Relaxed structures from a DFT study of an O vacancy near the interface of SiO2 on Si0.75Ge0.25(001) strained to Si

They can include metastable forms and reference structures, such as a clean host or a free molecule. Learned potentials proposed many of the starting structures, and made any amorphous part.

A periodic cell (Ge20H6O68Si113, charge +2), relaxed in r2SCAN:
207
Lattice="10.8886 0 0 0 10.8886 0 0.5327 0.1803 30.2467" pbc="T T T"
O 2.82 8.24 0.128
O 8.318 2.743 0.222
Si 1.27 1.336 0.643
Si 1.655 7.161 0.588
Si 3.953 9.364 0.57
Si 7.25 1.593 0.735
Si 4.429 4.168 0.689
Si 9.146 9.15 0.742
Si 9.428 3.828 0.791
Si 7.457 7.424 0.758
Si 2.809 5.466 1.849
Si 2.816 0.078 1.914
Si 5.578 8.25 1.924
Si 8.318 5.56 1.957
Si 0.101 8.253 1.972
Si 0.042 2.65 2.134
Si 5.694 2.785 2.069
Si 8.291 10.89 2.093
Si 4.203 6.825 3.246
Si 4.199 1.426 3.3
Si 1.494 4.103 3.295
Si 1.482 9.602 3.322
Si 7.007 4.182 3.391
Si 9.7 6.841 3.362
Si 6.847 9.588 3.395
Si 9.615 1.329 3.493
Si 2.868 2.788 4.698
Ge 5.531 5.483 4.734
Si 2.869 8.21 4.654
Si 8.292 8.217 4.705
Ge 5.494 0.051 4.781
Si 8.312 2.79 4.785
Ge 0.137 5.439 4.751
Ge 0.125 10.862 4.826
Ge 1.518 1.423 6.141
Si 4.19 4.104 6.137
Ge 1.534 6.858 6.116
Ge 6.944 6.864 6.136
Si 4.154 9.527 6.136
Ge 6.924 1.433 6.162
Si 9.667 4.088 6.175
Si 9.613 9.508 6.172
Si 5.543 2.78 7.55
Si 2.866 5.466 7.539
Si 8.3 5.451 7.524
Si 5.539 8.213 7.529
Si 11.002 8.176 7.529
Si 2.84 10.894 7.535
Si 8.287 10.906 7.543
Si 11.013 2.747 7.562
Si 4.183 1.396 8.869
Si 9.635 1.386 8.912
Si 1.516 4.085 8.89
Si 6.949 4.099 8.896
Si 4.203 6.845 8.905
Si 9.651 6.809 8.877
Si 1.477 9.53 8.886
Si 6.914 9.548 8.888
Si 8.286 8.171 10.224
Si 2.876 2.747 10.28
Si 8.296 2.757 10.302
Ge 11 5.414 10.278
Ge 5.569 5.45 10.299
Si 2.846 8.209 10.284
Ge 5.519 10.917 10.277
Ge 10.989 10.872 10.302
Si 9.588 9.478 11.643
Ge 1.527 1.377 11.687
Ge 6.889 1.419 11.702
Si 4.218 4.07 11.694
Si 9.658 4.068 11.714
Ge 1.513 6.795 11.677
Ge 6.977 6.834 11.704
Si 4.164 9.568 11.693
Si 10.922 8.101 13.005
Si 5.554 8.229 13.018
Si 8.22 10.826 12.994
Si 11.035 2.717 13.075
Si 2.906 5.425 13.076
Si 8.332 5.431 13.114
Si 2.85 10.905 13.148
Si 5.534 2.78 13.166
Si 9.596 1.281 14.272
Si 1.399 9.426 14.309
Si 1.56 4.054 14.43
Si 4.269 6.86 14.382
Si 6.881 9.529 14.438
Si 6.978 4.115 14.512
Si 9.651 6.798 14.512
Si 4.184 1.42 14.565
Si 10.889 10.742 15.608
Si 8.363 2.636 15.734
Si 2.776 8.13 15.673
Ge 11.086 5.401 15.844
Si 8.281 8.226 15.815
Ge 5.763 5.695 15.863
Ge 5.575 10.916 15.914
Si 3.042 2.972 15.97
O 1.075 0.886 16.296
Si 10.073 3.601 17.006
Si 3.922 9.592 17.035
Si 1.816 6.568 17.139
Si 9.413 9.758 17.137
Si 7.28 1.154 17.195
Si 4.212 4.583 17.15
Si 0.821 1.996 17.449
O 2.328 2.611 17.463
Ge 6.945 7.144 17.472
O 3.03 5.604 17.679
O 8.361 10.906 17.699
H 3.015 10.488 17.807
H 9.644 3.955 18.372
O 6.771 1.993 18.514
O 4.981 3.973 18.468
O 1.12 7.24 18.451
Si 5.289 8.497 18.509
O 9.982 8.969 18.467
O 0.359 1.194 18.779
O 9.609 6.385 19.141
Si 6.307 3.392 19.178
O 7.528 4.462 19.212
Si 10.632 7.656 19.175
O 5.869 9.818 19.329
Si 8.027 6.019 19.35
O 4.693 7.497 19.68
Si 11.146 1.168 20.379
O 5.895 3.078 20.724
O 11.001 8.06 20.703
O 9.579 1.24 20.863
O 1.128 2.412 20.902
O 7.815 6.367 20.947
Si 5.753 10.291 20.857
O 0.85 10.643 20.908
O 4.797 0.686 21.148
Si 4.571 7.607 21.289
O 7.222 10.776 21.282
O 1.821 4.844 21.608
Si 11.04 9.378 21.635
Si 4.955 2.188 21.658
O 3.043 7.282 21.708
O 5.103 9.087 21.728
Si 8.696 0.249 21.791
O 3.546 2.844 21.967
Si 1.953 3.258 21.986
O 9.504 9.771 22.006
O 5.506 6.539 22.056
Si 7.042 6.18 22.349
Si 2.363 6.062 22.529
O 7.085 4.634 22.93
O 0.917 9.107 23.022
O 8.404 0.988 23.218
O 5.875 2.188 23.158
O 1.311 2.891 23.415
O 3.525 5.374 23.412
O 7.63 7.103 23.532
O 1.252 6.599 23.568
Si 6.408 3.668 23.996
Si 7.144 1.287 24.131
H 1.688 3.27 24.217
Si 0.667 7.988 24.16
O 9.991 7.783 24.417
O 7.359 2.704 24.904
O 5.284 4.318 24.891
Si 3.889 5.157 24.942
Si 8.513 7.393 24.861
O 6.58 10.919 24.923
O 1.36 8.439 25.531
O 2.721 4.23 25.552
O 4.058 6.543 25.709
O 7.892 8.676 25.652
O 8.559 6.034 25.763
O 5.322 8.829 25.995
Si 6.686 9.682 26.03
H 2.751 10.507 25.993
O 0.786 2.774 26.493
Si 2.065 9.385 26.643
Si 10.132 2.347 26.812
Si 4.479 7.681 26.778
Si 2.052 3.667 26.914
O 9.328 3.749 27.113
Si 8.936 5.335 27.188
O 3.164 8.41 27.372
O 6.891 10.37 27.479
O 3.139 2.728 27.629
O 5.303 4.269 27.691
O 0.969 9.982 27.674
O 1.666 4.925 27.833
O 10.194 6.146 27.839
O 5.39 6.938 27.895
O 10.194 1.208 27.997
O 5.377 1.559 27.975
O 7.615 5.466 28.102
Si 4.591 2.928 28.291
Si 6.04 5.54 28.41
Si 6.156 0.316 28.668
Si 10.95 10.825 28.717
Si 0.553 5.643 28.76
O 9.889 9.812 29.411
O 1.321 6.838 29.524
O 5.134 10.217 29.457
H 7.715 7.398 29.564
O 7.237 0.957 29.674
O 10.846 4.54 29.773
O 0.961 0.477 29.941
O 4.449 3.193 29.877
H 2.372 2.515 29.985
O 5.817 5.42 30.013

A periodic cell (Ge20H6O68Si113, charge +2), relaxed in r2SCAN:
207
Lattice="10.8886 0 0 0 10.8886 0 0.5327 0.1803 30.2467" pbc="T T T"
O 2.756 8.176 0.115
O 8.286 2.697 0.237
Si 1.602 7.066 0.514
Si 1.18 1.329 0.62
Si 4.364 4.088 0.555
Si 3.86 9.317 0.575
Si 7.197 1.565 0.732
Si 7.398 7.369 0.687
Si 9.103 9.101 0.653
Si 9.396 3.775 0.808
Si 2.775 5.395 1.8
Si 2.714 0.036 1.9
Si 8.258 5.526 1.932
Si 0.041 8.185 1.91
Si 5.53 8.201 1.89
Si 5.622 2.766 2.028
Si 8.258 10.834 2.052
Si 10.885 2.61 2.171
Si 4.157 6.769 3.201
Si 4.137 1.389 3.257
Si 1.461 4.072 3.282
Si 9.647 6.803 3.329
Si 1.409 9.539 3.288
Si 6.944 4.147 3.357
Si 6.81 9.541 3.355
Si 9.56 1.271 3.48
Si 2.827 8.168 4.627
Si 2.831 2.753 4.69
Ge 0.099 5.417 4.731
Ge 5.489 5.457 4.722
Si 8.253 8.185 4.692
Ge 5.456 10.912 4.74
Si 8.259 2.755 4.765
Ge 10.967 10.81 4.818
Ge 1.476 1.385 6.119
Ge 6.877 1.4 6.141
Si 4.155 4.077 6.121
Si 9.627 4.06 6.146
Ge 1.495 6.83 6.101
Ge 6.905 6.835 6.121
Si 4.121 9.5 6.101
Si 9.57 9.475 6.167
Si 5.513 2.762 7.544
Si 2.836 5.446 7.534
Si 8.274 5.43 7.518
Si 5.508 8.199 7.522
Si 10.975 8.155 7.53
Si 2.816 10.871 7.524
Si 8.252 10.889 7.539
Si 10.98 2.727 7.551
Si 4.154 1.384 8.859
Si 9.605 1.371 8.903
Si 1.487 4.067 8.882
Si 6.923 4.083 8.888
Si 4.175 6.83 8.896
Si 9.624 6.792 8.872
Si 1.455 9.514 8.878
Si 6.888 9.534 8.886
Si 8.274 8.166 10.236
Si 2.859 2.744 10.288
Si 8.274 2.75 10.308
Ge 5.553 5.447 10.302
Ge 10.985 5.41 10.285
Si 2.827 8.2 10.293
Ge 5.501 10.917 10.282
Ge 10.975 10.868 10.304
Ge 1.514 1.372 11.688
Ge 6.867 1.423 11.713
Si 4.203 4.076 11.702
Si 9.639 4.068 11.711
Ge 1.498 6.791 11.688
Ge 6.959 6.835 11.708
Si 9.586 9.477 11.655
Si 4.148 9.569 11.691
Si 10.933 8.114 13.043
Si 5.544 8.243 13.032
Si 8.211 10.831 13.006
Si 11.029 2.727 13.079
Si 2.902 5.439 13.105
Si 8.324 5.44 13.125
Si 5.523 2.796 13.194
Si 2.847 10.912 13.162
Si 9.594 1.295 14.266
Si 1.55 4.06 14.44
Si 4.261 6.894 14.41
Si 1.429 9.434 14.352
Si 6.968 4.148 14.535
Si 9.642 6.805 14.526
Si 6.877 9.537 14.453
Si 4.172 1.429 14.584
Si 10.892 10.762 15.614
Si 8.382 2.666 15.732
Si 2.829 8.183 15.764
Si 8.271 8.231 15.839
Ge 11.094 5.424 15.86
Ge 5.766 5.757 15.895
Ge 5.584 10.939 15.934
Si 3.02 2.978 15.999
O 1.056 0.925 16.297
Si 10.077 3.631 17.024
Si 4.21 4.606 17.144
Si 9.422 9.77 17.137
Si 7.304 1.184 17.186
Si 1.823 6.594 17.17
Si 3.987 9.649 17.162
Si 0.797 2.001 17.49
O 2.308 2.62 17.486
Ge 6.945 7.205 17.543
O 3.025 5.61 17.689
O 8.367 10.919 17.668
H 3.035 10.586 17.821
O 5.02 3.989 18.406
H 9.636 4 18.378
O 9.999 8.984 18.448
O 6.809 2.035 18.478
O 1.116 7.249 18.472
Si 5.395 8.631 18.697
O 11.171 1.171 18.777
Si 6.338 3.43 19.157
O 7.561 4.505 19.15
O 9.609 6.433 19.192
Si 10.641 7.695 19.211
Si 8.034 6.046 19.414
O 6.052 9.881 19.552
O 4.785 7.59 19.807
Si 10.976 1.235 20.389
O 5.911 3.145 20.667
O 11.039 8.153 20.703
O 9.407 1.217 20.836
O 0.79 2.61 20.823
O 7.786 6.352 20.995
O 0.764 10.775 20.997
O 4.756 0.804 21.089
Si 5.759 10.432 21.066
O 3.349 2.967 21.33
Si 4.613 7.699 21.426
Si 4.812 2.357 21.55
O 1.676 4.984 21.581
Si 10.995 9.451 21.673
O 7.136 10.938 21.732
Si 1.846 3.365 21.778
O 3.086 7.307 21.773
O 5.038 9.207 21.859
Si 8.698 0.309 21.997
O 9.435 9.758 21.993
O 5.55 6.651 22.206
Si 7.059 6.14 22.44
Si 2.388 6.069 22.55
O 7.08 4.592 22.926
O 0.878 9.138 23.047
O 5.348 2.528 23.069
O 1.482 2.868 23.27
O 3.522 5.223 23.339
O 8.927 1.031 23.428
O 7.713 7.054 23.606
O 1.379 6.643 23.667
Si 6.314 3.534 23.9
H 1.954 3.25 24.017
Si 0.716 8.014 24.197
O 10.066 7.702 24.482
O 7.354 2.648 24.771
Si 8.332 1.348 24.906
O 5.39 4.385 24.927
Si 3.953 5.116 24.883
Si 8.611 7.242 24.938
O 7.436 10.91 25.331
O 2.77 4.194 25.533
O 4.069 6.596 25.525
O 1.391 8.541 25.552
O 8.671 5.81 25.713
O 8.058 8.399 25.942
O 5.55 8.853 25.881
H 2.776 10.62 26.011
O 0.693 2.635 26.233
Si 6.986 9.59 26.18
Si 10.022 2.158 26.558
Si 4.619 7.701 26.58
Si 2.181 9.435 26.637
Si 1.96 3.507 26.755
O 9.315 3.548 27.083
Si 8.912 5.122 27.153
O 3.356 8.474 27.246
O 3.024 2.563 27.541
O 5.163 4.166 27.609
O 10.184 1 27.725
O 1.527 4.703 27.748
O 5.451 6.85 27.701
O 6.9 10.137 27.715
O 1.148 9.926 27.797
O 5.332 1.447 27.905
O 10.099 5.966 27.905
O 7.552 5.24 28.019
Si 4.488 2.801 28.182
Si 5.975 5.424 28.26
Si 10.95 10.776 28.635
Si 6.092 0.244 28.689
Si 0.52 5.484 28.722
O 9.892 9.744 29.336
O 1.346 6.695 29.432
H 7.65 7.283 29.505
O 5.012 10.242 29.514
O 7.138 0.959 29.693
O 4.389 3.078 29.789
O 0.772 0.578 29.918
O 10.892 4.451 29.852
O 5.707 5.359 29.877
H 2.33 2.518 30.009

A periodic cell (Ge20H6O68Si113, charge +1, net moment 1 μB), relaxed in r2SCAN:
207
Lattice="10.8886 0 0 0 10.8886 0 0.5327 0.1803 30.2467" pbc="T T T"
O 2.782 8.085 0.135
O 8.285 2.675 0.221
Si 3.903 9.231 0.596
Si 1.311 1.244 0.715
Si 4.431 4.119 0.737
Si 1.663 6.963 0.659
Si 7.223 1.514 0.755
Si 7.438 7.378 0.797
Si 9.126 9.096 0.767
Si 9.318 3.794 0.925
Si 0.09 8.155 1.946
Si 2.86 5.403 1.962
Si 8.26 5.528 2.04
Si 5.563 8.199 1.96
Si 2.832 10.868 1.964
Si 0.062 2.65 2.113
Si 5.694 2.725 2.096
Si 8.295 10.843 2.114
Si 4.205 1.363 3.338
Si 4.229 6.788 3.329
Si 1.468 9.509 3.338
Si 1.497 4.057 3.352
Si 6.978 4.137 3.447
Si 9.696 6.796 3.395
Si 6.843 9.553 3.421
Si 9.642 1.308 3.486
Si 2.87 2.731 4.725
Si 2.876 8.178 4.689
Si 8.291 8.185 4.718
Si 8.34 2.762 4.785
Ge 0.144 5.412 4.782
Ge 5.525 5.436 4.801
Ge 0.128 10.816 4.816
Ge 5.515 10.909 4.815
Ge 1.517 1.375 6.162
Ge 6.949 1.419 6.18
Si 4.173 4.067 6.183
Si 9.673 4.063 6.202
Ge 1.542 6.835 6.152
Ge 6.956 6.837 6.169
Si 4.164 9.506 6.171
Si 9.613 9.486 6.186
Si 8.322 5.44 7.543
Si 5.561 8.2 7.55
Si 11.012 8.17 7.537
Si 0.142 2.728 7.57
Si 5.564 2.766 7.557
Si 2.871 5.449 7.566
Si 2.857 10.883 7.555
Si 8.307 10.896 7.553
Si 4.203 1.399 8.886
Si 9.65 1.38 8.928
Si 1.522 4.077 8.916
Si 6.961 4.096 8.912
Si 4.217 6.838 8.924
Si 9.669 6.81 8.896
Si 1.489 9.524 8.901
Si 6.937 9.55 8.911
Si 8.326 8.187 10.24
Si 2.909 2.764 10.289
Si 8.316 2.763 10.302
Ge 11.021 5.425 10.287
Ge 5.594 5.459 10.303
Si 2.866 8.215 10.287
Ge 5.546 10.932 10.281
Ge 11.017 10.88 10.307
Ge 1.56 1.39 11.688
Ge 6.909 1.441 11.72
Si 4.241 4.102 11.715
Si 9.672 4.085 11.712
Ge 1.533 6.813 11.692
Ge 6.998 6.857 11.705
Si 9.631 9.498 11.669
Si 4.185 9.591 11.688
Si 11.068 2.747 13.046
Si 10.984 8.142 13.04
Si 5.582 8.27 13
Si 8.254 10.854 12.998
Si 2.939 5.472 13.093
Si 8.361 5.462 13.101
Si 2.89 10.932 13.146
Si 5.561 2.82 13.181
Si 9.644 1.321 14.252
Si 1.578 4.083 14.412
Si 4.292 6.948 14.394
Si 1.479 9.464 14.361
Si 6.905 9.558 14.432
Si 7.004 4.182 14.517
Si 9.674 6.831 14.501
Si 4.206 1.454 14.572
Si 10.929 10.786 15.593
Si 8.422 2.702 15.694
Ge 11.135 5.464 15.809
Si 2.894 8.238 15.785
Si 8.294 8.247 15.804
Ge 5.788 5.8 15.853
Ge 5.633 10.975 15.904
Si 3.035 2.998 15.956
O 1.085 0.912 16.35
Si 10.105 3.688 16.976
Si 7.363 1.205 17.132
Si 4.228 4.635 17.064
Si 1.869 6.61 17.119
Si 9.446 9.78 17.081
Si 4.062 9.721 17.198
Si 0.812 2.066 17.449
O 2.329 2.663 17.47
Ge 6.954 7.256 17.529
O 3.06 5.627 17.673
O 8.403 10.929 17.662
H 3.117 10.663 17.864
O 5.054 3.995 18.318
H 9.663 4.033 18.341
O 1.138 7.223 18.44
O 10.022 8.989 18.411
O 6.871 2.039 18.455
Si 5.48 8.728 18.748
O 11.145 1.293 18.778
Si 6.351 3.435 19.073
Si 10.657 7.682 19.134
O 7.562 4.511 19.188
O 9.613 6.435 19.192
Si 8.022 6.075 19.356
O 6.132 9.954 19.752
O 4.825 7.707 19.869
Si 10.824 1.333 20.344
O 5.807 3.096 20.554
O 11.089 8.154 20.63
O 9.209 1.254 20.755
O 0.486 2.723 20.917
O 3.095 3.029 20.894
O 7.73 6.429 20.933
O 0.56 10.862 20.989
O 4.582 0.857 21.107
Si 5.572 10.497 21.163
Si 4.537 2.475 21.309
Si 4.567 7.757 21.463
Si 10.864 9.449 21.541
O 1.559 5.054 21.639
O 9.221 9.646 21.635
Si 1.719 3.427 21.687
O 3.032 7.356 21.741
Si 8.652 0.23 21.852
O 4.894 9.287 21.976
O 6.928 0.21 22.106
O 5.547 6.77 22.273
Si 7.042 6.161 22.369
Si 2.295 6.165 22.56
O 6.966 4.566 22.721
O 4.824 2.843 22.857
O 0.6 9.239 22.996
O 1.663 2.799 23.164
O 3.475 5.371 23.329
O 8.83 0.689 23.414
Si 6.051 3.577 23.613
O 1.287 6.797 23.645
O 7.806 6.927 23.569
Si 7.282 0.776 23.87
H 2.17 3.158 23.903
O 6.898 2.286 24.16
Si 0.617 8.161 24.2
O 10.005 7.839 24.643
O 5.433 4.452 24.817
Si 3.951 5.114 24.839
O 6.704 10.582 24.858
Si 8.564 7.235 24.965
O 2.888 4.004 25.359
O 1.417 8.792 25.427
O 3.942 6.471 25.678
O 8.716 5.857 25.801
O 7.792 8.376 25.833
O 5.226 8.729 26.039
Si 6.646 9.478 26.099
H 2.922 10.61 26.316
O 0.775 2.882 26.533
Si 2.098 9.469 26.729
Si 2.149 3.707 26.758
Si 4.364 7.567 26.789
O 9.235 3.623 27.24
Si 8.937 5.235 27.282
O 1.848 5.164 27.422
O 3.05 8.303 27.38
O 6.817 10.29 27.483
O 3.12 2.791 27.647
Si 10.564 2.821 27.744
O 5.379 4.148 27.719
O 0.963 9.992 27.756
O 5.268 6.815 27.9
O 5.267 1.451 28.045
O 10.22 5.971 27.987
O 7.586 5.511 28.104
O 10.34 1.287 28.186
Si 4.571 2.874 28.336
Si 6.014 5.473 28.432
Si 0.724 5.37 28.59
Si 6.089 0.215 28.704
Si 10.97 10.804 28.845
O 11.233 3.778 28.928
O 9.841 9.8 29.431
O 5.09 10.081 29.474
H 7.693 7.338 29.607
O 7.175 0.873 29.697
O 1.385 6.322 29.699
H 2.422 2.277 29.93
O 4.403 3.178 29.911
O 5.807 5.365 30.035
O 0.956 0.308 30.135

A periodic cell (Ge20H6O68Si113, charge +1, net moment 1 μB), relaxed in r2SCAN:
207
Lattice="10.8886 0 0 0 10.8886 0 0.5327 0.1803 30.2467" pbc="T T T"
O 2.784 8.114 0.149
O 8.318 2.622 0.185
Si 3.934 9.238 0.592
Si 1.403 1.215 0.7
Si 9.471 3.658 0.726
Si 4.462 4.145 0.68
Si 1.654 7.051 0.743
Si 7.499 7.397 0.746
Si 7.234 1.485 0.776
Si 9.18 9.109 0.786
Si 8.422 5.511 1.846
Si 2.878 5.406 1.918
Si 5.612 8.185 1.926
Si 0.13 8.238 2.03
Si 2.912 10.876 1.978
Si 0.143 2.598 2.097
Si 5.724 2.755 2.061
Si 8.324 10.84 2.13
Si 4.264 1.384 3.333
Si 1.537 4.06 3.329
Si 7.1 4.138 3.34
Si 4.267 6.782 3.289
Si 9.736 6.779 3.358
Si 6.867 9.535 3.411
Si 1.528 9.566 3.378
Si 9.675 1.301 3.484
Si 2.908 2.735 4.709
Ge 5.623 5.436 4.719
Si 2.92 8.171 4.676
Si 8.315 8.158 4.693
Si 8.377 2.762 4.763
Ge 0.172 5.402 4.762
Ge 0.172 10.848 4.838
Ge 5.55 10.902 4.804
Si 4.245 4.071 6.124
Ge 1.572 6.83 6.127
Ge 1.556 1.4 6.172
Ge 6.982 1.414 6.159
Si 9.699 4.06 6.188
Ge 6.984 6.833 6.157
Si 4.191 9.503 6.158
Si 9.642 9.475 6.154
Si 5.586 2.754 7.534
Si 2.915 5.438 7.521
Si 8.338 5.427 7.529
Si 0.143 8.158 7.514
Si 5.575 8.188 7.533
Si 2.875 10.871 7.544
Si 8.33 10.879 7.529
Si 0.159 2.729 7.567
Si 4.219 1.386 8.867
Si 9.664 1.365 8.911
Si 1.551 4.075 8.888
Si 6.973 4.082 8.896
Si 4.229 6.826 8.906
Si 9.682 6.799 8.877
Si 1.498 9.512 8.885
Si 6.947 9.539 8.887
Si 8.319 8.166 10.215
Si 2.909 2.741 10.266
Si 8.318 2.741 10.286
Ge 5.594 5.437 10.288
Ge 11.034 5.41 10.264
Si 2.867 8.195 10.269
Ge 5.551 10.911 10.264
Ge 11.017 10.859 10.294
Si 9.611 9.479 11.643
Ge 1.551 1.377 11.674
Ge 6.906 1.42 11.703
Si 4.234 4.073 11.692
Si 9.673 4.068 11.691
Ge 1.528 6.798 11.676
Ge 6.992 6.837 11.69
Si 4.179 9.571 11.672
Si 11.049 2.723 13.04
Si 10.947 8.112 13.005
Si 5.563 8.239 12.989
Si 8.236 10.827 12.984
Si 2.922 5.434 13.067
Si 8.347 5.434 13.086
Si 2.871 10.908 13.128
Si 5.544 2.786 13.159
Si 9.612 1.299 14.246
Si 1.425 9.443 14.312
Si 1.558 4.063 14.403
Si 4.269 6.896 14.368
Si 6.882 9.533 14.42
Si 6.98 4.144 14.496
Si 9.649 6.81 14.49
Si 4.185 1.428 14.558
Si 10.895 10.758 15.584
Si 8.371 2.66 15.695
Si 2.804 8.168 15.699
Ge 11.094 5.426 15.803
Ge 5.763 5.744 15.834
Si 8.263 8.219 15.796
Si 3.013 2.974 15.949
Ge 5.581 10.924 15.895
O 1.059 0.89 16.317
Si 10.068 3.642 16.965
Si 7.294 1.168 17.147
Si 4.198 4.608 17.074
Si 1.808 6.585 17.123
Si 3.952 9.63 17.084
Si 9.408 9.759 17.083
Si 0.786 2.026 17.442
O 2.299 2.634 17.449
Ge 6.921 7.189 17.493
O 3.024 5.617 17.645
O 8.363 10.909 17.643
H 3.023 10.562 17.781
O 5.009 3.983 18.339
H 9.64 4.017 18.324
O 1.089 7.212 18.444
O 9.985 8.971 18.403
O 6.791 2.009 18.452
Si 5.327 8.588 18.607
O 11.131 1.258 18.762
Si 6.306 3.41 19.102
O 7.538 4.473 19.139
O 9.569 6.429 19.199
Si 10.614 7.681 19.164
Si 7.987 6.031 19.361
O 5.914 9.883 19.457
O 4.729 7.561 19.752
Si 10.85 1.292 20.349
O 5.813 3.128 20.602
O 11.012 8.167 20.658
O 9.268 1.242 20.755
O 0.598 2.665 20.883
O 7.684 6.335 20.943
Si 5.584 10.455 20.943
O 4.577 0.829 20.984
O 0.636 10.828 20.952
O 3.193 3.039 21.159
Si 4.638 2.389 21.42
Si 4.516 7.715 21.355
O 1.522 5.027 21.616
Si 10.872 9.486 21.582
O 6.968 10.961 21.587
O 2.983 7.328 21.701
Si 1.729 3.405 21.753
O 4.88 9.243 21.769
O 9.285 9.744 21.824
Si 8.53 0.288 21.851
O 5.466 6.716 22.196
Si 6.954 6.121 22.373
Si 2.255 6.145 22.523
O 6.905 4.567 22.852
O 5.067 2.593 22.974
O 0.713 9.237 22.996
O 8.664 0.939 23.33
O 1.508 2.869 23.262
O 3.404 5.327 23.328
O 1.266 6.763 23.64
O 7.679 6.955 23.561
Si 6.096 3.528 23.803
H 1.976 3.28 23.994
Si 0.594 8.135 24.159
O 9.949 7.834 24.499
O 7.058 2.542 24.65
Si 7.883 1.142 24.735
O 5.264 4.415 24.888
Si 3.854 5.183 24.852
Si 8.522 7.25 24.895
O 6.907 10.732 25.038
O 2.671 4.258 25.51
O 1.291 8.694 25.492
O 3.929 6.593 25.617
O 8.73 5.854 25.732
O 7.812 8.345 25.863
O 5.279 8.827 26.033
Si 6.737 9.531 26.118
H 2.83 10.626 26.094
Si 2.06 9.509 26.646
Si 4.382 7.673 26.731
O 0.745 3.031 26.919
Si 2.179 3.775 26.95
Si 8.91 5.314 27.23
O 3.072 8.418 27.344
O 9.151 3.685 27.36
O 3.25 2.766 27.571
O 6.902 10.186 27.602
O 5.479 4.174 27.706
O 0.975 10.129 27.695
O 1.935 5.086 27.892
O 10.25 6.02 27.895
O 5.225 6.857 27.862
O 5.405 1.461 28.024
Si 10.416 2.889 27.963
O 7.598 5.67 28.078
Si 4.691 2.877 28.286
O 10.303 1.359 28.402
Si 6.021 5.551 28.391
Si 6.139 0.185 28.716
Si 0.641 5.522 28.741
Si 11.016 10.82 28.873
O 10.865 3.992 29.326
O 9.919 9.782 29.447
H 7.742 7.449 29.549
O 5.059 10.127 29.477
O 7.206 0.813 29.751
H 2.439 2.287 29.894
O 4.462 3.186 29.859
O 1.146 6.517 29.868
O 5.823 5.42 30
O 1.054 0.261 30.145
